Relaxed point defects in ScGa3S6 (R-3)

Each is one defect in a periodic cell, named by the atoms that it adds and removes. Nearby atoms may have rearranged, and its site needn't be the most stable one. Unless it was free, the lattice is the bulk crystal's, which may come from another functional.

S in place of one Ga atom (Ga17S37Sc6, charge +1), loosely relaxed in r2SCAN:
60
Lattice="3.0707 8.8642 -5.9532 -6.1413 7.0914 5.9532 6.1413 7.0914 5.9532" pbc="T T T"
S 4.015 10.572 -4.314
Ga 3.066 12.414 -2.957
S 3.061 8.843 -2.863
S 2.029 7.063 -1.588
S 2.013 10.663 -1.592
S 5.105 12.349 -1.624
S -1.035 12.36 -1.601
Sc -0.01 10.632 0.021
Sc 6.141 10.654 0.016
S 1.073 5.264 1.601
S -2.097 7.086 1.603
S 4.041 7.094 1.598
S 1.035 8.913 1.611
S -2.013 10.615 1.602
S 4.139 10.611 1.614
S 0.96 12.419 1.592
S 7.117 12.423 1.625
S 4.132 14.24 1.61
S -2.071 14.288 1.649
S 1.074 15.913 1.621
S 4.07 17.723 1.597
S 7.28 15.92 1.662
Ga 0 7.084 2.762
Ga -3.08 12.384 2.79
Ga 3.065 12.417 2.755
Ga 0.018 17.719 2.788
Ga 6.134 17.747 2.801
Ga -3.053 8.873 2.967
Ga 3.061 8.868 2.964
Ga 0.022 14.175 2.99
Ga 6.125 14.168 3.01
Ga -3.061 5.307 3.176
Ga 3.056 5.312 3.177
Ga 0.009 10.624 3.194
Ga 6.143 10.644 3.189
Ga 3.07 15.953 3.185
S -0.968 5.318 4.344
S -4.121 7.124 4.329
S 2.014 7.124 4.335
S -1.037 8.803 4.339
S 5.095 8.823 4.34
S 2.11 10.647 4.331
S -4.038 10.65 4.347
S -1.065 12.439 4.324
S 2.038 14.121 4.337
S 5.169 15.972 4.334
S 1.997 17.761 4.334
S 5.099 12.447 4.36
S -0.961 15.942 4.361
Sc 0.014 7.09 5.953
Sc -3.047 12.4 5.971
Sc 3.084 12.405 5.953
S -2.035 10.665 7.55
S 4.116 10.681 7.578
S 1.067 12.368 7.555
S 1.045 16.024 7.57
Ga 0.001 14.183 8.657
Ga 0.009 10.621 8.908
S -0.979 12.4 10.277
Sc 0.003 14.182 11.764

Sc in place of one S atom (Ga18S35Sc7, charge +1), loosely relaxed in r2SCAN:
60
Lattice="3.0707 8.8642 -5.9532 -6.1413 7.0914 5.9532 6.1413 7.0914 5.9532" pbc="T T T"
S 3.883 10.584 -4.426
Ga 3.043 12.405 -2.953
Ga 2.958 8.925 -2.652
S 5.368 12.091 -1.887
S 1.923 6.965 -1.785
S 2.118 10.716 -1.495
S -0.845 12.327 -1.535
Sc 2.993 5.386 -0.063
Sc 5.972 10.385 -0.011
Sc 0.12 10.592 0.047
Sc 3.068 15.926 0.169
S 7.183 12.262 1.226
S -2.05 14.027 1.324
S -2.084 10.561 1.365
S 4.244 14.061 1.386
S 1.052 5.248 1.599
S 4.012 7.031 1.626
S -2.089 7.066 1.6
S 4.117 10.533 1.631
S -2.011 3.603 1.669
S 1.048 8.912 1.689
S 1.004 12.407 1.689
S 7.233 15.943 1.706
S 1.181 16.071 1.988
Ga -0.135 17.913 2.179
Ga -3.12 12.358 2.688
Ga 3.147 12.514 2.7
Ga 6.002 17.746 2.695
Ga -0.019 7.071 2.846
Ga -3.09 8.822 2.939
Ga 0.01 14.161 3.047
Ga 5.917 14.337 2.998
Ga 3.017 5.352 3.106
Ga 3.061 8.797 3.074
Ga 6.061 10.539 3.146
Ga -3.047 5.337 3.189
Ga 0.139 10.584 3.338
S -4.092 10.666 4.182
S -1.149 12.371 4.214
S 5.084 12.435 4.241
S -1.076 8.793 4.311
S 5.094 8.762 4.336
S 5.017 16.104 4.3
S -0.929 5.333 4.36
S -4.122 7.117 4.353
S 1.97 7.054 4.357
S 2.163 10.606 4.411
S 2.038 14.075 4.42
S -1.162 15.684 4.415
Ga 2.509 16.442 4.418
Sc 2.979 19.258 5.46
Sc 3.018 22.958 5.928
Sc 3.068 12.38 5.975
S 1.186 8.956 7.141
S -1.992 10.683 7.178
S 0.996 15.898 7.53
S 1.081 12.296 7.624
Ga -0.053 10.298 8.586
Ga 0.018 14.101 8.695
S -1.091 12.475 10.32

Sc in place of one S atom (Ga18S35Sc7, charge +3), loosely relaxed in r2SCAN:
60
Lattice="3.0707 8.8642 -5.9532 -6.1413 7.0914 5.9532 6.1413 7.0914 5.9532" pbc="T T T"
S 3.825 10.546 -4.516
Ga 3.038 12.392 -2.971
Ga 2.949 8.927 -2.79
S 5.291 12.116 -1.91
S 2.004 6.989 -1.783
S 2.111 10.682 -1.55
S -0.884 12.321 -1.459
Sc 2.986 5.37 0.003
Sc 5.892 10.485 0.001
Sc 0.201 10.6 0.114
Sc 3.041 15.942 0.201
S 7.169 12.291 1.273
S -2.102 14.008 1.302
S 4.326 14.098 1.359
S -2.012 10.541 1.472
S 7.166 15.959 1.622
S 1.058 5.277 1.669
S 3.993 6.975 1.7
S -2.072 7.051 1.676
S 4.102 10.53 1.684
S 0.973 15.871 1.689
S -2.1 3.631 1.756
S 1.093 8.913 1.78
S 1.051 12.361 1.803
S 3.909 17.684 1.884
Ga -0.235 17.677 2.311
Ga 3.235 12.598 2.666
Ga -3.058 12.375 2.833
Ga -0.004 7.092 2.897
Ga 6.049 17.734 2.881
Ga -3.042 8.816 2.998
Ga 6.031 14.322 2.957
Ga 6.13 10.54 3.121
Ga 3.057 8.836 3.176
Ga 0.182 14.175 3.176
Ga -2.917 5.323 3.316
Ga 2.962 5.388 3.257
Ga 0.212 10.614 3.436
S -4.223 7.05 4.244
S -4.068 10.639 4.222
S 5.151 12.419 4.22
Ga 2.847 16.573 4.226
S 5.151 8.7 4.28
S -1.104 12.422 4.293
S -1.084 15.846 4.251
S -0.87 5.306 4.448
S -1.032 8.772 4.36
S 2.22 14.185 4.355
S 5.244 15.982 4.445
S 2.045 7.086 4.505
S 2.162 10.514 4.631
Sc 3.086 19.266 5.806
Sc 3.196 12.411 5.916
Sc 2.946 22.88 5.861
S -2.127 10.449 7.039
S 1.021 12.513 7.269
S 1.064 16.016 7.443
Ga -0.171 10.831 8.06
Ga 0.064 14.253 8.531
S -0.959 12.038 10.054

Sc in place of one S atom (Ga18S35Sc7, charge +5), loosely relaxed in r2SCAN:
60
Lattice="3.0707 8.8642 -5.9532 -6.1413 7.0914 5.9532 6.1413 7.0914 5.9532" pbc="T T T"
S 3.904 10.606 -4.453
Ga 3.021 12.423 -2.964
Ga 2.974 8.91 -2.768
S 2.05 6.997 -1.7
S 5.19 12.209 -1.741
S 2.024 10.684 -1.6
S -1.017 12.316 -1.556
Sc 0.106 10.604 0.05
Sc 3.018 5.332 0.052
Sc 5.803 10.551 0.097
S 7.156 12.367 1.376
S -2.082 10.607 1.457
S -2.03 14.148 1.464
S 4.125 14.169 1.546
S 1.025 5.272 1.634
S -2.089 7.108 1.631
S 7.195 15.885 1.582
S 4.017 7.001 1.684
S 1.043 8.921 1.717
S 4.031 10.526 1.667
S 0.987 12.384 1.73
S 1.142 15.942 1.816
S 3.974 17.683 1.775
Ga -0.237 17.674 2.546
Ga -0.023 7.088 2.787
Ga 3.097 12.386 2.805
Ga 6.161 17.655 2.794
Ga 6.175 14.158 2.894
Ga -3.074 8.829 3.003
Ga -3.042 12.351 2.956
Ga 3.028 8.788 3.096
Ga 0.112 14.134 3.135
Ga 3.257 15.699 3.083
Ga -3.024 5.336 3.191
Ga 2.978 5.302 3.184
Ga 6.135 10.515 3.219
Ga 0.182 10.625 3.345
S 5.169 12.409 4.241
S -1.019 15.927 4.248
S -4.195 7.093 4.263
S 5.098 8.717 4.309
S -1.058 8.845 4.343
S -4.048 10.619 4.297
S -1.073 12.403 4.341
S 5.226 15.932 4.347
S -0.979 5.302 4.402
S 2.014 7.07 4.43
S 2.193 10.608 4.486
S 2.106 14.186 4.453
Sc -0.056 7.099 5.894
Sc 3.245 12.418 5.938
Sc 3.173 19.522 5.963
S -2.111 10.567 7.399
S 1.089 12.494 7.398
S 1.041 16.079 7.482
S 4.055 10.69 7.652
Ga -0.046 10.825 8.333
Ga 0.053 14.285 8.568
S -0.966 12.142 10.188
Sc -0.038 14.148 11.843

Ga in place of one S atom (Ga19S35Sc6, charge +3), loosely relaxed in r2SCAN:
60
Lattice="3.0707 8.8642 -5.9532 -6.1413 7.0914 5.9532 6.1413 7.0914 5.9532" pbc="T T T"
S 3.912 10.644 -4.456
Ga 3.044 8.847 -2.79
S 5.172 12.277 -1.698
S 2.026 7.04 -1.622
S 2.02 10.668 -1.615
Sc 3.045 5.319 0.002
Sc 0.107 10.668 0.046
Sc 5.969 10.633 0.095
S -2.078 10.629 1.48
S 7.137 12.396 1.524
S 1.044 5.277 1.629
S -2.075 7.118 1.643
S 4.018 7.06 1.623
S 4.086 10.577 1.636
S -2.022 14.247 1.618
S 4.117 14.214 1.581
S 7.158 15.915 1.623
S 1.045 8.963 1.701
S 0.987 12.407 1.705
S 3.991 17.702 1.731
S 1.136 15.99 1.777
Ga -0.241 17.725 2.594
Ga 0.017 7.098 2.765
Ga -3.073 12.431 2.766
Ga 3.099 12.405 2.8
Ga 6.128 17.707 2.85
Ga 6.187 14.14 2.904
Ga -0.039 3.559 2.98
Ga 3.078 8.821 3.041
Ga -3.087 8.864 2.985
Ga 0.005 14.19 3.037
Ga 3.18 15.773 3.089
Ga 3.072 5.312 3.172
Ga -3.037 5.379 3.184
Ga 6.162 10.597 3.198
Ga 0.181 10.644 3.343
S -4.159 7.101 4.323
S 5.115 8.755 4.327
S -1.051 8.855 4.34
S -4.034 10.641 4.304
S -1.083 12.414 4.308
S 5.133 12.447 4.298
S -0.948 16.014 4.301
S -0.991 5.299 4.412
S 2.009 7.099 4.382
S 2.061 14.168 4.404
S 5.14 15.975 4.43
S 4.975 19.371 4.415
S 2.199 10.626 4.46
Ga 2.934 17.944 5.314
Sc -0.035 7.116 5.882
Sc 3.191 12.457 5.94
Sc 3.018 22.929 5.925
S 1.083 12.502 7.441
S -2.056 10.618 7.507
S 1.033 16.035 7.527
S 4.025 10.731 7.674
Ga 0.045 10.834 8.544
Ga -0.007 14.236 8.681
S -0.958 12.259 10.229

Ga in place of one S atom (Ga19S35Sc6, charge +5), loosely relaxed in r2SCAN:
60
Lattice="3.0707 8.8642 -5.9532 -6.1413 7.0914 5.9532 6.1413 7.0914 5.9532" pbc="T T T"
Ga 2.938 8.928 -2.728
S 5.192 12.204 -1.862
S 2.051 6.981 -1.703
S 2.044 10.703 -1.595
S -0.633 12.397 -1.516
Sc 9.023 15.834 -0.075
Sc 3.027 5.315 -0.02
Sc 0.142 10.531 0.091
Sc 5.841 10.593 0.079
S -2.264 10.769 1.093
S 0.772 1.706 1.431
S -2.052 14.169 1.431
S 0.997 5.314 1.594
S -2.204 7.168 1.601
S 4.006 10.48 1.627
S 6.989 12.358 1.575
S 4.09 14.221 1.551
S 7.157 15.9 1.625
S 3.992 6.85 1.833
S 1.073 8.876 1.755
S 1.006 12.322 1.784
S 1.095 15.902 1.758
S 3.91 17.706 1.909
Ga -0.26 17.665 2.404
Ga -0.147 7.12 2.708
Ga 3.153 12.381 2.723
Ga -3.106 12.343 2.751
Ga 6.125 17.684 2.829
Ga -0.047 3.517 2.886
Ga 6.139 14.161 2.959
Ga -3.237 8.731 3.145
Ga 6.136 10.665 3.115
Ga 0.096 14.141 3.13
Ga 3.208 15.704 3.136
Ga -2.912 5.377 3.169
Ga 2.726 5.415 3.244
Ga 3.052 8.784 3.206
Ga 0.221 10.645 3.416
S 5.175 8.749 4.248
S -1.13 12.392 4.242
S -1.044 15.95 4.223
S -0.863 5.394 4.317
S -4.279 6.989 4.269
S -1.099 8.838 4.256
S -4.071 10.621 4.256
S 5.025 12.425 4.28
S 5.224 15.923 4.376
S 2.134 20.594 4.398
S 2.033 14.24 4.486
S 2.113 7.116 4.625
S 2.148 10.513 4.591
Ga 3.735 19.698 5.74
Sc -0.065 7.177 5.918
Sc 3.084 12.421 5.934
S -2.152 10.438 7.156
S 0.975 12.468 7.355
S 1.074 16.063 7.403
S 4.044 10.709 7.607
Ga -0.249 10.839 8.279
Ga 0.079 14.322 8.481

Ga in place of one S atom (Ga19S35Sc6, charge -1), loosely relaxed in r2SCAN:
60
Lattice="3.0707 8.8642 -5.9532 -6.1413 7.0914 5.9532 6.1413 7.0914 5.9532" pbc="T T T"
Ga 3.043 8.859 -2.807
S 5.233 12.247 -1.748
S 2.051 7.045 -1.622
S 2.079 10.679 -1.594
S -1.103 12.19 -1.45
Sc 3.021 5.358 -0.072
Sc 9.106 15.872 -0.051
Sc 0.134 10.605 0.056
Sc 3.064 15.91 0.053
S 0.787 1.806 1.493
S 1.031 5.273 1.606
S 4.031 7.073 1.605
S -1.966 10.584 1.627
S 4.183 10.633 1.623
S 7.105 12.445 1.632
S -2.011 14.262 1.618
S 7.204 15.916 1.648
S 1.002 15.991 1.616
S -2.108 7.061 1.653
S 1.073 8.89 1.658
S 1 12.417 1.656
S 4.066 14.273 1.726
Ga -0.265 17.714 2.508
Ga -3.048 12.423 2.734
Ga -0.015 7.076 2.803
Ga 3.081 12.417 2.814
Ga 6.074 17.663 2.855
Ga -0.07 3.568 2.973
Ga -3.063 8.847 2.978
Ga 3.081 8.837 3.015
Ga 0.038 14.216 3.009
Ga 6.127 14.178 2.999
Ga 3.058 5.33 3.13
Ga 0.009 10.63 3.225
Ga 6.119 10.645 3.202
Ga -3.145 5.234 3.266
Ga 3.044 16.107 3.445
S -4.164 7.084 4.344
S 1.965 7.054 4.328
S 5.103 8.807 4.333
S -4.073 10.614 4.31
S 2.125 10.634 4.341
S -1.072 12.455 4.34
S -0.925 16.034 4.298
S -1.001 5.27 4.41
S -1.044 8.792 4.363
S 5.079 12.432 4.397
S 1.994 14.072 4.435
S 5.347 15.908 4.43
Ga 2.552 18.501 4.607
Sc 3.065 12.433 5.949
Sc 0.08 17.747 5.997
S 1.214 8.835 7.219
S -2.214 10.631 7.312
S 1.053 15.971 7.54
S 1.046 12.356 7.573
S 4.011 10.712 7.689
Ga -0.1 10.425 8.27
Ga -0.009 14.161 8.733
S -1.066 12.463 10.307

Ga in place of one S atom (Ga19S35Sc6, charge -3), loosely relaxed in r2SCAN:
60
Lattice="3.0707 8.8642 -5.9532 -6.1413 7.0914 5.9532 6.1413 7.0914 5.9532" pbc="T T T"
S 4.076 10.608 -4.248
Ga 3.102 8.852 -2.772
S 2.026 6.98 -1.691
S 2.071 10.665 -1.6
S -0.915 12.302 -1.564
S 4.94 12.579 -1.463
Sc 5.959 10.64 -0.198
Sc 3.062 5.343 -0.036
Sc 0.106 10.638 -0.007
Sc 3.039 16.003 0.047
S -2.038 10.6 1.496
S 7.058 12.392 1.544
S 1.027 5.309 1.563
S -2.107 7.106 1.573
S 4.014 7.088 1.638
S 1.05 8.919 1.633
S 0.986 12.409 1.643
S -2.014 14.231 1.569
S 1.02 15.909 1.562
S 7.254 15.942 1.607
S 4.106 10.619 1.655
S 4.061 14.29 1.721
Ga -3.088 12.405 2.681
Ga -0.016 7.084 2.77
Ga 3.055 12.407 2.837
Ga 0.061 17.738 2.82
Ga 6.154 17.712 2.791
Ga -3.111 8.876 2.876
Ga 6.17 14.156 2.919
Ga 0.024 3.571 2.982
Ga 3.07 8.853 3.044
Ga 0.002 14.228 2.991
Ga 6.124 10.648 3.12
Ga -3.081 5.3 3.22
Ga 3.074 5.304 3.193
Ga 0.019 10.622 3.184
Ga 3.167 15.948 3.319
S -0.999 5.372 4.327
S -4.134 7.144 4.317
S 1.979 7.114 4.326
S -1.069 8.815 4.303
S -4.053 10.641 4.269
S -1.087 12.398 4.291
S 5.126 8.852 4.367
S 2.092 10.619 4.373
S 5.063 12.432 4.358
S 1.998 14.022 4.42
S 5.368 15.92 4.381
S -1.117 15.726 4.523
Ga 2.139 17.868 4.494
Sc 3.079 12.397 5.962
S 1.152 8.858 7.351
S -2.162 10.759 7.498
S 0.969 15.997 7.517
S 4.127 10.7 7.593
S 1.066 12.342 7.612
Ga 0 10.518 8.746
Ga -0.021 14.18 8.734
S -1.002 12.522 10.344
Sc -0.002 14.192 11.88

Ga in place of one S atom (Ga19S35Sc6, charge +4, atomic moments summing to 0.6 μB), relaxed in r2SCAN:
60
Lattice="3.0707 8.8642 -5.9532 -6.1413 7.0914 5.9532 6.1413 7.0914 5.9532" pbc="T T T"
S 3.84 10.573 -4.483
Ga 2.944 8.932 -2.761
S 5.137 12.213 -1.786
S 2.041 7.012 -1.695
S 2.021 10.681 -1.597
S -0.739 12.369 -1.515
Sc 9.096 15.857 -0.073
Sc 3.004 5.32 -0.003
Sc 0.11 10.526 0.076
Sc 5.839 10.604 0.081
S -2.244 10.735 1.159
S -2.044 14.157 1.444
S 7.032 12.362 1.542
S 4.079 14.196 1.535
S 0.999 5.3 1.613
S -2.133 7.159 1.581
S 4.028 10.49 1.642
S 7.158 15.897 1.574
S 1.072 8.884 1.733
S 4.016 6.891 1.781
S 0.987 12.325 1.768
S 1.121 15.911 1.769
S 3.915 17.714 1.849
Ga -0.279 17.641 2.492
Ga -0.089 7.106 2.753
Ga -3.114 12.352 2.818
Ga 3.129 12.374 2.767
Ga 6.121 17.654 2.8
Ga -0.074 3.549 2.947
Ga 6.145 14.155 2.901
Ga -3.164 8.802 3.017
Ga 6.127 10.63 3.145
Ga 0.073 14.132 3.12
Ga 3.195 15.698 3.111
Ga 2.833 5.342 3.218
Ga -2.977 5.364 3.168
Ga 3.047 8.762 3.159
Ga 0.209 10.654 3.403
S -4.253 7.048 4.234
S -1.032 15.96 4.234
S -0.931 5.376 4.34
S 5.153 8.736 4.267
S -1.072 8.848 4.27
S -4.072 10.619 4.269
S -1.13 12.393 4.291
S 5.064 12.431 4.278
S 5.199 15.926 4.349
S 2.13 20.637 4.363
S 2.055 7.082 4.534
S 2.177 10.557 4.532
S 2.039 14.203 4.46
Ga 3.638 19.673 5.794
Sc -0.073 7.158 5.919
Sc 3.148 12.43 5.938
S -2.181 10.475 7.253
S 1.009 12.478 7.367
S 1.059 16.074 7.405
S 4.04 10.711 7.623
Ga -0.21 10.839 8.277
Ga 0.083 14.327 8.498

Ga in place of one S atom (Ga19S35Sc6, charge -2, atomic moments summing to 0.6 μB), relaxed in r2SCAN:
60
Lattice="3.0707 8.8642 -5.9532 -6.1413 7.0914 5.9532 6.1413 7.0914 5.9532" pbc="T T T"
S 4.035 10.632 -4.265
Ga 3.081 12.454 -2.932
Ga 3.073 8.866 -2.772
S 2.023 6.987 -1.684
S 2.073 10.672 -1.575
S -0.936 12.298 -1.579
S 4.981 12.542 -1.488
Sc 5.957 10.623 -0.161
Sc 3.027 5.335 -0.03
Sc 0.1 10.665 0.021
Sc 3.036 16.031 0.099
S -2.032 10.592 1.52
S 7.079 12.377 1.528
S 1.028 5.309 1.576
S -2.103 7.098 1.6
S 4.011 7.096 1.618
S 4.109 10.615 1.65
S 0.982 12.429 1.642
S -2.034 14.232 1.566
S 0.98 15.936 1.584
S 7.246 15.939 1.623
S -1.988 3.61 1.662
S 1.044 8.937 1.653
S 4.051 14.315 1.759
Ga -3.077 12.4 2.689
Ga -0.008 7.088 2.8
Ga 3.047 12.375 2.842
Ga 6.145 17.727 2.791
Ga -0.021 17.757 2.769
Ga -3.105 8.877 2.908
Ga 6.189 14.143 2.927
Ga 3.069 8.846 3.042
Ga -0.025 14.233 2.959
Ga 6.121 10.637 3.114
Ga 3.082 5.319 3.18
Ga 0.006 10.626 3.202
Ga -3.073 5.297 3.252
Ga 3.201 15.772 3.52
Ga 2.107 17.831 4.231
S -4.142 7.146 4.32
S 1.967 7.11 4.334
S -1.067 8.83 4.333
S -4.062 10.644 4.282
S -1.096 12.42 4.292
S 5.077 12.439 4.345
S -0.989 5.388 4.362
S 5.114 8.855 4.363
S 2.107 10.632 4.363
S 1.975 13.996 4.449
S 5.391 15.92 4.401
S -1.099 15.773 4.477
Sc 6.119 7.092 5.919
Sc 3.128 12.376 5.994
S 1.25 8.928 7.241
S -2.159 10.743 7.48
S 0.98 16.004 7.515
S 1.075 12.363 7.587
Ga 0.065 10.491 8.599
Ga -0.034 14.172 8.738
S -0.993 12.51 10.309

Ga in place of one Sc atom (Ga19S36Sc5, charge -2), relaxed in r2SCAN:
60
Lattice="3.0707 8.8642 -5.9532 -6.1413 7.0914 5.9532 6.1413 7.0914 5.9532" pbc="T T T"
S 4.023 10.634 -4.342
Ga 3.078 12.393 -2.965
Ga 3.059 8.858 -2.797
S 2.029 7.037 -1.557
S 1.985 10.665 -1.582
S -1.033 12.362 -1.63
S 5.112 12.393 -1.574
Sc -0.011 10.653 0
Sc 6.138 10.653 -0.018
S 1.077 5.283 1.614
S -2.065 7.067 1.58
S 4.043 7.08 1.591
S 1.039 8.925 1.61
S -1.992 10.605 1.626
S 4.108 10.631 1.562
S 0.96 12.412 1.612
S 7.098 12.398 1.634
S -2.059 14.231 1.641
S 4.102 14.255 1.605
S 1.066 15.912 1.628
S 7.206 15.895 1.641
S 4.041 17.718 1.613
Ga 3.066 12.422 2.749
Ga 0.019 7.084 2.763
Ga -3.076 12.421 2.795
Ga -0.038 17.723 2.756
Ga 6.152 17.707 2.768
Ga -3.081 8.847 2.948
Ga 3.104 8.869 2.957
Ga -0.038 14.179 2.985
Ga 6.15 14.199 3.002
Ga -3.084 5.341 3.181
Ga 3.105 5.323 3.193
Ga 0.003 10.625 3.2
Ga 6.147 10.628 3.155
Ga 3.05 15.962 3.187
S -0.973 5.331 4.338
S 2.003 7.137 4.321
S -4.14 7.154 4.308
S -1.033 8.792 4.344
S 5.124 8.821 4.307
S -4.028 10.649 4.316
S 2.109 10.637 4.335
S 5.062 12.444 4.323
S 2.027 14.121 4.338
S 1.99 17.764 4.334
S -1.04 12.418 4.385
S -0.974 15.968 4.356
S 5.135 15.983 4.368
Sc 0.001 7.092 5.951
Ga 6.131 7.1 5.953
Sc -3.071 12.396 5.967
Sc 3.078 12.396 5.951
S -2.044 10.656 7.525
S 1.081 12.384 7.532
S 1.039 16.012 7.508
S 4.1 10.686 7.58
Ga 0.007 14.19 8.749
Ga -0.012 10.656 8.919
S -0.957 12.416 10.292

Ga in place of one Sc atom (Ga19S36Sc5, charge -1, atomic moments summing to 0.7 μB), relaxed in r2SCAN:
60
Lattice="3.0707 8.8642 -5.9532 -6.1413 7.0914 5.9532 6.1413 7.0914 5.9532" pbc="T T T"
S 4.019 10.606 -4.36
Ga 3.068 12.399 -2.984
Ga 3.068 8.864 -2.792
S 2.03 7.036 -1.588
S 1.996 10.671 -1.596
S -1.035 12.356 -1.621
S 5.102 12.356 -1.61
Sc 3.063 5.324 0.009
Sc 0.001 10.644 -0.002
S 1.069 5.286 1.619
S -2.101 7.076 1.619
S 4.033 7.084 1.602
S 1.034 8.921 1.616
S -1.999 10.601 1.615
S 4.135 10.604 1.609
S 0.969 12.41 1.607
S 7.103 12.398 1.619
S 4.11 14.243 1.601
S -2.062 14.268 1.608
S 1.066 15.919 1.61
S 7.247 15.911 1.61
S 4.039 17.723 1.608
Ga -0.022 17.723 2.743
Ga 6.155 17.716 2.749
Ga 0.002 7.088 2.769
Ga -3.076 12.425 2.762
Ga 3.072 12.415 2.757
Ga -3.086 8.863 2.976
Ga 3.082 8.861 2.98
Ga -0.016 14.189 2.967
Ga 6.154 14.184 2.975
Ga -3.087 5.332 3.2
Ga 3.089 5.325 3.206
Ga -0.004 10.632 3.192
Ga 6.144 10.623 3.187
Ga 3.068 15.959 3.18
S -0.972 5.326 4.342
S -4.18 7.136 4.339
S 2.002 7.131 4.339
S -1.041 8.804 4.348
S 5.128 8.782 4.34
S -4.035 10.649 4.33
S 2.099 10.64 4.342
S -1.067 12.443 4.339
S 5.066 12.447 4.335
S 2.033 14.126 4.331
S -0.967 15.965 4.347
S 5.17 15.972 4.331
S 1.999 17.762 4.33
Sc 0.005 17.724 5.94
Sc -0.001 7.092 5.952
Ga 6.137 7.095 5.952
Sc 3.067 12.405 5.952
S 1.071 12.379 7.547
S 1.038 16.013 7.538
S -2.034 10.693 7.56
S 4.103 10.692 7.57
Ga -0.001 14.186 8.742
Ga -0.001 10.65 8.934
S -0.952 12.443 10.308
